Relaxed structures: Fm-3m Pt(111) on Fm-3m Cu(111)

7 cells of Pt(111) on 9 of Cu(111), with [3-1-2] along [10-1]; the film is strained by +2.8% and +2.8% in the plane and −3.4% along its normal. The learned potential PET-MAD placed the film on the substrate, for up to three pairs of terminations. DFT then relaxed up to 6 Å on each side of the interface, with the rest of the substrate held and the rest of the film rigid, and the same atoms of each slab alone.

The interface (Cu54Pt42), relaxed in r2SCAN+rVV10:
96
Lattice="7.5718 0 0 -3.7859 6.5574 0 0 0 38.4" pbc="T T F"
Cu 1.262 0.724 7.52
Cu 3.786 0.724 7.52
Cu 6.31 0.724 7.52
Cu 0.001 2.909 7.52
Cu 2.524 2.909 7.52
Cu 5.048 2.909 7.52
Cu -1.261 5.095 7.52
Cu 1.262 5.095 7.52
Cu 3.786 5.095 7.52
Cu 0 1.452 9.548
Cu 2.524 1.452 9.548
Cu 5.048 1.452 9.548
Cu -1.262 3.638 9.548
Cu 1.262 3.638 9.548
Cu 3.786 3.638 9.548
Cu -2.524 5.824 9.548
Cu 0 5.824 9.548
Cu 2.524 5.824 9.548
Cu 0.005 0.002 11.58
Cu 2.529 0.002 11.58
Cu 5.053 0.002 11.58
Cu -1.257 2.188 11.58
Cu 1.267 2.188 11.58
Cu 3.791 2.188 11.58
Cu -2.519 4.374 11.58
Cu 0.005 4.374 11.58
Cu 2.529 4.374 11.58
Cu 1.264 0.74 13.625
Cu 3.787 0.724 13.645
Cu 6.313 0.74 13.645
Cu 0.018 2.916 13.626
Cu 2.525 2.907 13.625
Cu 5.051 2.911 13.619
Cu -1.248 5.102 13.619
Cu 1.277 5.1 13.646
Cu 3.789 5.109 13.619
Cu -1.245 3.624 15.633
Cu 3.762 3.65 15.631
Cu -2.504 5.855 15.633
Cu 0.006 1.483 15.709
Cu 2.51 1.452 15.709
Cu 5.016 1.459 15.701
Cu 1.284 3.639 15.711
Cu 0.026 5.806 15.702
Cu 2.543 5.869 15.701
Cu -2.522 4.373 17.54
Cu 0.12 0.031 17.736
Cu 6.216 2.146 17.732
Cu 3.708 2.274 17.736
Cu -0.03 4.269 17.739
Cu 2.539 4.489 17.73
Cu -1.169 6.497 17.733
Cu 5.052 0.008 17.804
Cu 1.266 2.194 17.826
Pt 1.684 0.644 19.925
Pt 4.645 1.57 19.928
Pt -0.29 2.62 19.925
Pt 2.41 3.339 19.925
Pt 0.129 5.443 19.93
Pt 2.815 6.154 19.929
Pt -2.518 4.392 19.961
Pt 0.153 0.958 22.15
Pt 2.914 1.857 22.149
Pt 0.753 3.799 22.147
Pt 5.059 0.02 22.192
Pt 5.63 2.837 22.167
Pt 3.426 4.674 22.166
Pt -1.454 5.662 22.167
Pt 1.277 2.205 24.325
Pt 3.987 3.132 24.341
Pt -0.879 4.088 24.342
Pt -3.061 5.952 24.342
Pt 3.434 0.332 24.354
Pt 6.149 1.273 24.354
Pt 1.821 5.008 24.353
Pt 1.821 0.644 26.505
Pt 4.525 1.581 26.505
Pt -0.342 2.517 26.505
Pt 2.362 3.454 26.505
Pt -2.506 4.391 26.505
Pt 0.199 5.328 26.505
Pt 2.903 6.264 26.505
Pt 5.065 0.021 28.675
Pt 0.198 0.958 28.675
Pt 2.902 1.895 28.675
Pt 5.606 2.831 28.675
Pt 0.738 3.768 28.675
Pt 3.443 4.705 28.675
Pt -1.425 5.641 28.675
Pt 3.44 0.335 30.882
Pt 6.144 1.272 30.882
Pt 1.277 2.208 30.882
Pt 3.981 3.145 30.882
Pt -0.887 4.082 30.882
Pt 1.818 5.019 30.882
Pt -3.05 5.956 30.882

The strained slab of Fm-3m Pt(111) alone (Pt42), relaxed in r2SCAN+rVV10:
42
Lattice="7.5718 0 0 -3.7859 6.5574 0 0 0 24" pbc="T T F"
Pt 1.815 0.642 6.559
Pt 4.519 1.578 6.559
Pt -0.348 2.515 6.559
Pt 2.356 3.452 6.559
Pt -2.512 4.389 6.559
Pt 0.193 5.325 6.559
Pt 2.897 6.262 6.559
Pt 5.061 0.018 8.77
Pt 0.193 0.955 8.77
Pt 2.898 1.891 8.77
Pt 5.602 2.828 8.77
Pt 0.734 3.765 8.77
Pt 3.439 4.702 8.77
Pt -1.429 5.638 8.77
Pt 3.436 0.33 10.928
Pt 6.14 1.266 10.928
Pt 1.272 2.203 10.928
Pt 3.977 3.14 10.928
Pt -0.891 4.077 10.928
Pt 1.813 5.013 10.928
Pt -3.054 5.95 10.928
Pt 1.813 0.64 13.087
Pt 4.517 1.577 13.087
Pt -0.35 2.513 13.087
Pt 2.354 3.45 13.087
Pt -2.514 4.387 13.087
Pt 0.19 5.324 13.087
Pt 2.895 6.26 13.087
Pt 5.057 0.017 15.257
Pt 0.189 0.953 15.257
Pt 2.894 1.89 15.257
Pt 5.598 2.827 15.257
Pt 0.73 3.764 15.257
Pt 3.434 4.701 15.257
Pt -1.433 5.637 15.257
Pt 3.432 0.331 17.464
Pt 6.136 1.268 17.464
Pt 1.268 2.204 17.464
Pt 3.973 3.141 17.464
Pt -0.895 4.078 17.464
Pt 1.809 5.015 17.464
Pt -3.058 5.951 17.464
